Relaxed surfaces of Ti7O13 (P-1)

Miller indices refer to the conventional cell with roughly a = 5.5 Å, b = 7.1 Å, c = 11.3 Å, alpha = 83.7°, beta = 89.5°, gamma = 71.5°. A slab's termination, or an adsorbate's site, needn't be the most stable one. Unless it was free, the lattice is the bulk crystal's, which may come from another functional.

A (103) slab with NH3 added as an adsorbate (H3NO78Ti42, net moment 6 μB), relaxed in r2SCAN+U with the first 38 atoms held:
124
Lattice="7.1472 0 0 3.0852 19.7128 0 0 0 23.8042" pbc="T T F"
O 3.062 2.652 6.142
O 4.273 5.435 6.24
O 5.696 18.05 6.417
O 5.472 8.118 6.482
O 6.553 10.868 6.623
O 7.613 13.624 6.809
O 8.388 16.41 6.839
O 9.757 19.122 6.866
O 4.299 0.468 7.011
Ti 7.6 18.152 7.009
O 0.678 2.029 7.204
O 5.568 3.076 7.219
Ti 3.696 4.015 7.201
Ti 6.058 1.169 7.39
Ti 2.59 1.425 7.386
O 1.848 4.737 7.381
O 6.697 5.743 7.42
Ti 4.923 6.648 7.433
Ti 4.233 18.279 7.423
O 7.927 8.597 7.53
O 3.118 7.544 7.648
Ti 6.111 9.357 7.616
O 1.964 11.237 7.638
Ti 7.272 3.932 7.655
Ti 7.355 12.012 7.733
Ti 1.312 6.655 7.846
Ti 8.338 14.911 7.818
O 4.231 10.223 7.923
O 2.95 13.896 7.946
Ti 2.48 9.266 8.054
Ti 4.682 14.888 8.11
Ti 3.67 11.993 8.231
O 5.375 12.951 8.248
O 3.972 16.65 8.249
O 4.941 19.558 8.483
O 3.12 2.535 8.668
O 6.596 15.465 8.722
O 4.315 5.182 8.793
O 7.771 18.092 9.035
O 5.637 7.936 9.062
O 6.798 10.656 9.149
O 5.971 0.992 9.194
O 7.901 13.292 9.411
O 7.286 3.851 9.471
O 1.213 6.515 9.701
O 9.029 15.749 9.807
O 2.333 9.251 9.86
O 3.311 12.039 9.982
Ti 6.199 13.831 10.076
O 4.349 14.755 10.094
Ti 7.13 16.696 10.186
O 3.124 18.472 10.317
Ti 2.486 13.887 10.364
Ti 3.575 16.622 10.445
O 5.423 17.393 10.409
Ti 8.409 19.287 10.399
O 3.595 0.359 10.544
O 1.212 1.458 10.591
Ti 3.047 2.332 10.647
Ti 6.605 2.321 10.645
Ti 4.294 4.996 10.623
O 4.874 3.198 10.742
Ti 4.88 19.392 10.654
O 2.504 4.304 10.806
Ti 7.909 5.061 10.899
O 3.764 6.932 10.919
Ti 5.568 7.716 10.873
O 6.068 5.87 10.995
Ti 6.677 10.45 10.96
Ti 2.014 7.68 11.126
O 4.812 9.578 11.248
Ti 2.972 10.529 11.27
O 5.846 12.304 11.357
O 6.848 15.139 11.439
O 7.296 8.582 11.542
O 7.92 17.799 11.593
O 5.97 0.793 11.843
O 8.39 11.032 11.96
O 7.249 3.627 12.129
O 2.349 13.692 12.185
O 3.528 16.424 12.272
O 1.416 6.21 12.41
O 4.848 19.172 12.515
O 2.949 2.124 12.647
O 2.609 8.932 12.682
O 4.27 4.806 12.912
O 5.217 7.633 13.087
O 3.755 11.455 13.093
Ti 5.464 12.348 13.1
Ti 4.472 9.455 13.235
Ti 6.681 15.068 13.245
O 6.164 10.422 13.418
O 4.92 14.131 13.397
Ti 8.008 9.437 13.508
Ti 5.959 0.716 13.639
Ti 8.948 12.341 13.607
O 6.017 16.764 13.634
Ti 7.847 17.697 13.59
O 7.179 13.111 13.699
Ti 3.051 14.989 13.703
O 8.368 15.713 13.767
Ti 4.234 17.698 13.842
Ti 3.488 3.209 13.93
Ti 7.161 3.46 13.908
O 9.635 18.637 13.888
O 7.314 19.668 13.888
Ti 4.906 6.099 13.957
Ti 2.38 0.622 14.074
O 0.517 1.584 14.098
O 5.403 2.629 14.134
Ti 1.482 6.173 14.219
O 1.763 4.195 14.327
O 6.62 5.311 14.485
O 7.928 7.897 14.488
O 8.659 10.73 14.549
O 2.594 13.498 14.719
O 3.267 6.4 14.807
O 3.654 16.26 14.841
O 4.94 18.899 15.062
O 3.008 1.985 15.168
N 7.631 17.624 15.823
H 6.723 18.038 16.029
H 7.664 16.684 16.198
H 8.354 18.162 16.286

A (103) slab with NH3 added as an adsorbate (H3NO78Ti42, net moment 6 μB), relaxed in r2SCAN+U with the first 38 atoms held:
124
Lattice="7.1472 0 0 3.0852 19.7128 0 0 0 23.8042" pbc="T T F"
O 3.062 2.652 6.142
O 4.273 5.435 6.24
O 5.696 18.05 6.417
O 5.472 8.118 6.482
O 6.553 10.868 6.623
O 7.613 13.624 6.809
O 8.388 16.41 6.839
O 9.757 19.122 6.866
O 4.299 0.468 7.011
Ti 7.6 18.152 7.009
O 0.678 2.029 7.204
O 5.568 3.076 7.219
Ti 3.696 4.015 7.201
Ti 6.058 1.169 7.39
Ti 2.59 1.425 7.386
O 1.848 4.737 7.381
O 6.697 5.743 7.42
Ti 4.923 6.648 7.433
Ti 4.233 18.279 7.423
O 7.927 8.597 7.53
O 3.118 7.544 7.648
Ti 6.111 9.357 7.616
O 1.964 11.237 7.638
Ti 7.272 3.932 7.655
Ti 7.355 12.012 7.733
Ti 1.312 6.655 7.846
Ti 8.338 14.911 7.818
O 4.231 10.223 7.923
O 2.95 13.896 7.946
Ti 2.48 9.266 8.054
Ti 4.682 14.888 8.11
Ti 3.67 11.993 8.231
O 5.375 12.951 8.248
O 3.972 16.65 8.249
O 4.941 19.558 8.483
O 3.12 2.535 8.668
O 6.596 15.465 8.722
O 4.315 5.182 8.793
O 7.772 18.092 9.037
O 5.636 7.94 9.065
O 6.799 10.652 9.146
O 5.973 0.995 9.191
O 7.901 13.285 9.411
O 7.284 3.854 9.471
O 1.21 6.516 9.703
O 9.031 15.748 9.804
O 2.327 9.252 9.862
O 3.312 12.037 9.984
Ti 6.199 13.831 10.066
O 4.35 14.755 10.092
Ti 7.15 16.704 10.208
O 3.133 18.477 10.313
Ti 2.483 13.888 10.359
Ti 3.584 16.627 10.433
O 5.423 17.394 10.412
Ti 8.411 19.256 10.418
O 3.599 0.368 10.542
O 1.217 1.461 10.593
Ti 3.05 2.331 10.644
Ti 6.605 2.318 10.635
Ti 4.292 4.996 10.621
Ti 4.891 19.397 10.642
O 4.874 3.203 10.751
O 2.503 4.307 10.808
Ti 7.907 5.06 10.897
O 3.762 6.936 10.921
Ti 5.565 7.716 10.875
O 6.066 5.872 11.001
Ti 6.675 10.452 10.954
Ti 2.011 7.681 11.126
O 4.808 9.582 11.25
Ti 2.967 10.529 11.266
O 5.841 12.304 11.358
O 6.845 15.125 11.446
O 7.293 8.588 11.548
O 7.924 17.8 11.574
O 5.975 0.798 11.846
O 8.387 11.036 11.962
O 7.25 3.628 12.131
O 2.345 13.694 12.183
O 3.525 16.426 12.267
O 1.41 6.214 12.411
O 4.845 19.183 12.514
O 2.942 2.129 12.651
O 2.603 8.935 12.682
O 4.263 4.814 12.92
O 5.212 7.641 13.09
O 3.744 11.461 13.095
Ti 5.459 12.341 13.098
Ti 4.46 9.459 13.234
Ti 6.669 15.037 13.243
O 6.153 10.431 13.425
O 4.914 14.133 13.402
Ti 8 9.442 13.505
Ti 5.964 0.742 13.635
Ti 8.956 12.34 13.604
O 6.049 16.769 13.613
O 7.176 13.112 13.692
Ti 3.03 15.001 13.687
Ti 7.829 17.725 13.709
O 8.347 15.718 13.753
Ti 4.235 17.706 13.814
Ti 3.483 3.219 13.929
Ti 7.161 3.474 13.907
O 9.61 18.635 13.887
O 7.325 19.694 13.906
Ti 4.902 6.108 13.962
Ti 2.376 0.635 14.077
O 0.517 1.589 14.108
O 5.402 2.637 14.129
Ti 1.481 6.184 14.22
O 1.762 4.206 14.33
O 6.615 5.318 14.486
O 7.921 7.905 14.489
O 8.655 10.734 14.549
O 2.584 13.512 14.714
O 3.265 6.413 14.813
O 3.653 16.275 14.821
O 4.942 18.893 15.043
O 3.001 1.998 15.172
N 7.617 17.629 15.93
H 6.688 17.973 16.161
H 7.719 16.689 16.298
H 8.296 18.212 16.405

A (103) slab with NH3 added as an adsorbate (H3NO78Ti42, net moment 6 μB), relaxed in r2SCAN+U with the first 38 atoms held:
124
Lattice="7.1472 0 0 3.0852 19.7128 0 0 0 23.8042" pbc="T T F"
O 3.062 2.652 6.142
O 4.273 5.435 6.24
O 5.696 18.05 6.417
O 5.472 8.118 6.482
O 6.553 10.868 6.623
O 7.613 13.624 6.809
O 8.388 16.41 6.839
O 9.757 19.122 6.866
O 4.299 0.468 7.011
Ti 7.6 18.152 7.009
O 0.678 2.029 7.204
O 5.568 3.076 7.219
Ti 3.696 4.015 7.201
Ti 6.058 1.169 7.39
Ti 2.59 1.425 7.386
O 1.848 4.737 7.381
O 6.697 5.743 7.42
Ti 4.923 6.648 7.433
Ti 4.233 18.279 7.423
O 7.927 8.597 7.53
O 3.118 7.544 7.648
Ti 6.111 9.357 7.616
O 1.964 11.237 7.638
Ti 7.272 3.932 7.655
Ti 7.355 12.012 7.733
Ti 1.312 6.655 7.846
Ti 8.338 14.911 7.818
O 4.231 10.223 7.923
O 2.95 13.896 7.946
Ti 2.48 9.266 8.054
Ti 4.682 14.888 8.11
Ti 3.67 11.993 8.231
O 5.375 12.951 8.248
O 3.972 16.65 8.249
O 4.941 19.558 8.483
O 3.12 2.535 8.668
O 6.596 15.465 8.722
O 4.315 5.182 8.793
O 7.776 18.103 9.03
O 5.638 7.932 9.055
O 5.976 1.009 9.197
O 6.794 10.666 9.16
O 7.897 13.305 9.422
O 7.283 3.841 9.474
O 1.212 6.514 9.701
O 9.03 15.756 9.797
O 2.33 9.254 9.857
O 3.316 12.053 9.984
Ti 6.196 13.806 10.126
O 4.359 14.756 10.094
Ti 7.117 16.684 10.141
O 3.124 18.478 10.318
Ti 2.489 13.899 10.356
Ti 3.576 16.621 10.443
O 5.427 17.397 10.404
Ti 8.421 19.318 10.375
O 3.597 0.357 10.541
O 1.206 1.455 10.602
Ti 4.295 5.004 10.622
Ti 3.044 2.331 10.65
Ti 6.598 2.324 10.667
O 4.869 3.197 10.746
Ti 4.878 19.396 10.667
O 2.502 4.303 10.808
Ti 7.909 5.064 10.897
O 3.763 6.931 10.914
Ti 5.58 7.723 10.866
O 6.067 5.866 10.987
Ti 6.656 10.485 10.983
Ti 2.013 7.682 11.122
O 4.8 9.576 11.225
Ti 2.97 10.541 11.261
O 5.872 12.317 11.431
O 6.858 15.164 11.446
O 7.299 8.591 11.527
O 7.934 17.801 11.562
O 5.959 0.787 11.868
O 8.392 11.05 11.959
O 7.245 3.63 12.133
O 2.345 13.725 12.176
O 3.526 16.433 12.271
O 1.41 6.213 12.408
O 4.852 19.168 12.525
O 2.954 2.108 12.651
O 2.607 8.942 12.674
O 4.268 4.804 12.912
O 5.216 7.624 13.077
O 3.742 11.46 13.056
Ti 4.475 9.45 13.197
Ti 5.427 12.373 13.23
Ti 6.697 15.1 13.256
O 6.178 10.375 13.387
O 4.932 14.179 13.39
Ti 7.849 17.711 13.429
Ti 8.003 9.446 13.5
Ti 8.934 12.361 13.578
Ti 5.956 0.703 13.671
O 7.214 13.177 13.698
Ti 3.047 15.024 13.697
O 6.056 16.824 13.674
O 8.383 15.788 13.799
Ti 3.483 3.207 13.928
Ti 7.155 3.455 13.912
Ti 4.244 17.713 13.871
O 9.605 18.605 13.896
O 7.307 19.611 13.932
Ti 4.902 6.098 13.956
Ti 2.386 0.615 14.1
O 0.507 1.58 14.097
O 5.395 2.621 14.138
Ti 1.475 6.176 14.218
O 1.758 4.195 14.322
O 6.615 5.312 14.488
O 7.93 7.907 14.486
O 8.644 10.757 14.543
O 2.618 13.503 14.709
O 3.261 6.405 14.805
O 3.701 16.243 14.843
O 4.878 18.93 15.076
O 3.007 1.992 15.173
N 5.134 12.231 15.493
H 4.186 12.583 15.648
H 5.233 11.326 15.939
H 5.784 12.856 15.955

A (103) slab with NH3 added as an adsorbate (H3NO78Ti42, net moment 6 μB), relaxed in r2SCAN+U with the first 38 atoms held:
124
Lattice="7.1472 0 0 3.0852 19.7128 0 0 0 23.8042" pbc="T T F"
O 3.062 2.652 6.142
O 4.273 5.435 6.24
O 5.696 18.05 6.417
O 5.472 8.118 6.482
O 6.553 10.868 6.623
O 7.613 13.624 6.809
O 8.388 16.41 6.839
O 9.757 19.122 6.866
O 4.299 0.468 7.011
Ti 7.6 18.152 7.009
O 0.678 2.029 7.204
O 5.568 3.076 7.219
Ti 3.696 4.015 7.201
Ti 6.058 1.169 7.39
Ti 2.59 1.425 7.386
O 1.848 4.737 7.381
O 6.697 5.743 7.42
Ti 4.923 6.648 7.433
Ti 4.233 18.279 7.423
O 7.927 8.597 7.53
O 3.118 7.544 7.648
Ti 6.111 9.357 7.616
O 1.964 11.237 7.638
Ti 7.272 3.932 7.655
Ti 7.355 12.012 7.733
Ti 1.312 6.655 7.846
Ti 8.338 14.911 7.818
O 4.231 10.223 7.923
O 2.95 13.896 7.946
Ti 2.48 9.266 8.054
Ti 4.682 14.888 8.11
Ti 3.67 11.993 8.231
O 5.375 12.951 8.248
O 3.972 16.65 8.249
O 4.941 19.558 8.483
O 3.12 2.535 8.668
O 6.596 15.465 8.722
O 4.315 5.182 8.793
O 7.773 18.098 9.03
O 5.636 7.932 9.06
O 5.977 1.007 9.197
O 6.803 10.657 9.152
O 7.9 13.303 9.414
O 7.283 3.84 9.475
O 1.214 6.518 9.702
O 9.028 15.752 9.804
O 2.335 9.245 9.86
O 3.309 12.042 9.981
Ti 6.204 13.84 10.092
O 4.354 14.756 10.092
Ti 7.119 16.684 10.156
O 3.123 18.476 10.321
Ti 2.487 13.888 10.361
Ti 3.573 16.618 10.449
O 5.427 17.394 10.405
Ti 8.417 19.318 10.373
O 3.596 0.356 10.542
O 1.205 1.453 10.603
Ti 4.297 5 10.622
Ti 3.042 2.333 10.651
Ti 6.599 2.321 10.667
O 4.869 3.195 10.747
Ti 4.876 19.392 10.668
O 2.502 4.305 10.81
Ti 7.901 5.07 10.895
O 3.76 6.928 10.918
Ti 5.559 7.738 10.878
O 6.066 5.867 10.996
Ti 6.672 10.447 10.967
Ti 2.02 7.681 11.125
O 4.817 9.574 11.237
Ti 3.005 10.516 11.274
O 5.845 12.308 11.345
O 7.305 8.585 11.545
O 6.845 15.158 11.459
O 7.934 17.799 11.566
O 5.956 0.784 11.868
O 8.405 11.034 11.954
O 7.246 3.625 12.134
O 2.34 13.707 12.182
O 3.53 16.42 12.27
O 1.414 6.213 12.412
O 4.853 19.162 12.523
O 2.958 2.101 12.65
O 2.612 8.934 12.676
O 4.266 4.801 12.92
O 5.221 7.621 13.085
O 3.764 11.465 13.096
Ti 5.466 12.356 13.09
Ti 4.475 9.455 13.327
Ti 6.69 15.089 13.278
O 6.181 10.432 13.38
O 4.926 14.143 13.393
Ti 7.847 17.686 13.435
Ti 8.012 9.437 13.482
Ti 8.943 12.348 13.587
Ti 5.954 0.694 13.669
O 7.185 13.125 13.691
Ti 3.062 14.99 13.711
O 6.054 16.812 13.683
O 8.38 15.767 13.8
Ti 3.485 3.196 13.93
Ti 7.161 3.44 13.909
Ti 4.232 17.701 13.871
O 9.601 18.594 13.89
O 7.309 19.596 13.931
Ti 4.909 6.094 13.955
Ti 2.392 0.6 14.098
O 0.507 1.571 14.093
O 5.398 2.614 14.139
Ti 1.47 6.161 14.216
O 1.761 4.186 14.324
O 6.626 5.316 14.485
O 7.957 7.906 14.496
O 8.644 10.738 14.549
O 2.595 13.492 14.711
O 3.265 6.397 14.832
O 3.695 16.237 14.841
O 4.873 18.921 15.073
O 3.007 1.981 15.173
N 3.864 9.281 15.451
H 3.489 8.337 15.573
H 3.089 9.932 15.595
H 4.561 9.435 16.17
